Relaxed crystal structures

GaO (Imm2), relaxed in r2SCAN:
{"group": "Imm2", "cell": {"a": 3.088, "b": 8.146, "c": 4.874}, "sites": [["Ga", "4d", 0, 0.1489, 0], ["O", "4d", 0, 0.2493, 0.3523]]}

SrO3 (Aea2), relaxed in r2SCAN:
{"group": "Aea2", "cell": {"a": 5.862, "b": 6.535, "c": 5.952}, "sites": [["Sr", "4a", 0, 0, 0], ["O", "4a", 0, 0, 0.473], ["O", "8b", 0.1203, 0.1437, 0.6175]]}

SrO2 (Immm), relaxed in r2SCAN:
{"group": "Immm", "cell": {"a": 4.24, "b": 4.399, "c": 4.894}, "sites": [["Sr", "2a", 0, 0, 0], ["O", "4h", 0, 0.1707, 0.5]]}
